Relaxed structures: IrPt3Sb8

One point defect at a time was put into IrPt3Sb8: Sb vacancy (next to 3 Pt and 1 Sb); Pt vacancy; He interstitial. The perfect cell has 24 atoms. Its lattice was held, and the atoms relaxed.

IrPt3Sb8 (R-3), relaxed in PBEsol:
{"group": "R-3", "cell": {"a": 9.106, "c": 11.198}, "sites": [["Ir", "3a", 0, 0, 0], ["Pt", "9e", 0, 0.5, 0], ["Sb", "6c", 0, 0, 0.3744], ["Sb", "18f", 0.0008, 0.7542, 0.1236]]}

A neutral Sb vacancy (next to 3 Pt and 1 Sb) in IrPt3Sb8 (R-3), 24-atom cell, relaxed in r2SCAN:
{"group": "R3", "cell": {"a": 9.162, "c": 22.561}, "sites": [["Ir", "3a", 0, 0, 0.4988], ["Ir", "3a", 0, 0, 0.9992], ["Pt", "9b", 0.1683, 0.3377, 0.3342], ["Pt", "9b", 0.1703, 0.8253, 0.8341], ["Sb", "3a", 0, 0, 0.188], ["Sb", "3a", 0, 0, 0.3143], ["Sb", "3a", 0, 0, 0.6865], ["Sb", "9b", 0.0051, 0.7596, 0.0618], ["Sb", "9b", 0.0052, 0.2531, 0.4393], ["Sb", "9b", 0.0905, 0.6681, 0.2285], ["Sb", "9b", 0.0913, 0.4241, 0.6023]]}

A neutral Sb vacancy (next to 3 Pt and 1 Sb) in IrPt3Sb8 (R-3), 24-atom cell, relaxed in PBEsol:
{"group": "R3", "cell": {"a": 9.106, "c": 22.395}, "sites": [["Ir", "3a", 0, 0, 0.0007], ["Ir", "3a", 0, 0, 0.5013], ["Pt", "9b", 0.0037, 0.501, 0.9994], ["Pt", "9b", 0.0094, 0.5073, 0.4996], ["Sb", "3a", 0, 0, 0.3117], ["Sb", "3a", 0, 0, 0.6856], ["Sb", "3a", 0, 0, 0.8128], ["Sb", "9b", 0.0027, 0.7577, 0.4383], ["Sb", "9b", 0.0858, 0.4124, 0.2271], ["Sb", "9b", 0.0908, 0.4235, 0.7309], ["Sb", "9b", 0.0917, 0.6708, 0.605]]}

A neutral Pt vacancy in IrPt3Sb8 (R-3), 24-atom cell, relaxed in r2SCAN:
23
Lattice="-4.5812 7.9348 0 4.5812 7.9348 0 -4.5812 2.645 -7.5202" pbc="T T T"
Sb -4.572 7.932 -7.018
Sb -3.514 4.565 -6.102
Sb -2.255 10.57 -6.114
Sb -3.462 16.557 -6.116
Sb -1.13 7.251 -5.16
Sb -5.712 11.267 -5.158
Sb -2.355 13.26 -5.202
Sb -4.643 7.857 -4.162
Pt -2.291 1.322 -3.76
Ir 0 5.29 -3.76
Pt -2.291 9.257 -3.76
Sb 0.062 10.657 -3.358
Sb 1.131 7.247 -2.362
Sb -3.451 11.263 -2.36
Sb -2.226 5.255 -2.318
Sb -1.119 1.957 -1.404
Sb -2.326 7.945 -1.406
Sb -1.067 13.95 -1.418
Sb -0.009 10.583 -0.502
Ir 0 0 0
Pt -2.291 3.967 0
Pt 2.291 3.967 0
Pt 0 7.935 0

A neutral Pt vacancy in IrPt3Sb8 (R-3), 24-atom cell, relaxed in PBEsol:
23
Lattice="-4.553 7.8861 0 4.553 7.8861 0 -4.553 2.6287 -7.4651" pbc="T T T"
Sb -4.547 7.882 -6.974
Sb -2.244 10.501 -6.072
Sb -3.431 16.459 -6.075
Sb -3.515 4.561 -6.04
Sb -1.129 7.203 -5.119
Sb -5.672 11.195 -5.119
Sb -2.297 13.194 -5.128
Sb -4.605 7.778 -4.108
Pt -2.277 1.314 -3.733
Ir 0 5.257 -3.733
Pt -2.277 9.2 -3.733
Sb 0.052 10.623 -3.357
Sb -2.257 5.207 -2.337
Sb 1.119 7.206 -2.346
Sb -3.424 11.198 -2.346
Sb -1.122 1.942 -1.39
Sb -2.309 7.9 -1.393
Sb -1.038 13.84 -1.425
Sb -0.006 10.519 -0.491
Ir 0 0 0
Pt -2.277 3.943 0
Pt 2.277 3.943 0
Pt 0 7.886 0

A neutral He interstitial in IrPt3Sb8 (R-3), 24-atom cell, relaxed in r2SCAN:
25
Lattice="-4.5812 7.9348 0 4.5812 7.9348 0 -4.5812 2.645 -7.5202" pbc="T T T"
Pt -4.704 10.538 -7.519
Sb -4.62 7.931 -7.07
Sb -3.483 16.574 -6.16
Sb -3.485 4.614 -6.148
Sb -2.27 10.541 -6.117
Sb -1.144 7.26 -5.198
Sb -5.754 11.279 -5.182
Sb -2.35 13.216 -5.235
Sb -4.603 7.936 -4.26
Pt -6.874 9.269 -3.786
Pt -2.29 9.257 -3.783
Ir -4.606 13.228 -3.83
Pt -0.034 13.23 -3.791
Sb 0.005 10.579 -3.283
Sb -3.356 11.353 -2.452
Sb -2.282 5.291 -2.411
Sb 1.053 7.217 -2.442
Sb -0.953 2.062 -1.499
Sb -2.371 7.928 -1.443
Sb -1.172 13.975 -1.437
He 1.806 9.038 -0.849
Sb -0.091 10.628 -0.462
Pt -2.305 3.973 -0.056
Ir -0.019 0.034 -0.042
Pt 2.255 4.015 -0.031

A neutral He interstitial in IrPt3Sb8 (R-3), 24-atom cell, relaxed in PBEsol:
25
Lattice="-4.553 7.8861 0 4.553 7.8861 0 -4.553 2.6287 -7.4651" pbc="T T T"
Sb -4.595 7.88 -7.028
Sb -3.472 4.592 -6.104
Sb -2.264 10.464 -6.083
Sb -3.454 16.475 -6.117
Sb -1.148 7.212 -5.157
Sb -2.335 13.141 -5.195
Sb -5.714 11.201 -5.139
Sb -4.575 7.884 -4.216
Pt -6.833 9.209 -3.754
Pt -2.278 9.198 -3.756
Ir -4.58 13.147 -3.803
Pt -0.039 13.145 -3.761
Sb 0.004 10.511 -3.265
Sb -2.272 5.247 -2.398
Sb 1.034 7.185 -2.423
Sb -3.307 11.298 -2.445
Sb -0.937 2.057 -1.494
Sb -2.357 7.886 -1.429
Sb -1.162 13.884 -1.423
He 1.802 8.991 -0.848
Sb -0.088 10.555 -0.439
Pt -2.294 3.946 -0.058
Ir -0.023 0.036 -0.04
Pt 2.239 3.989 -0.028
Pt -0.119 7.846 0
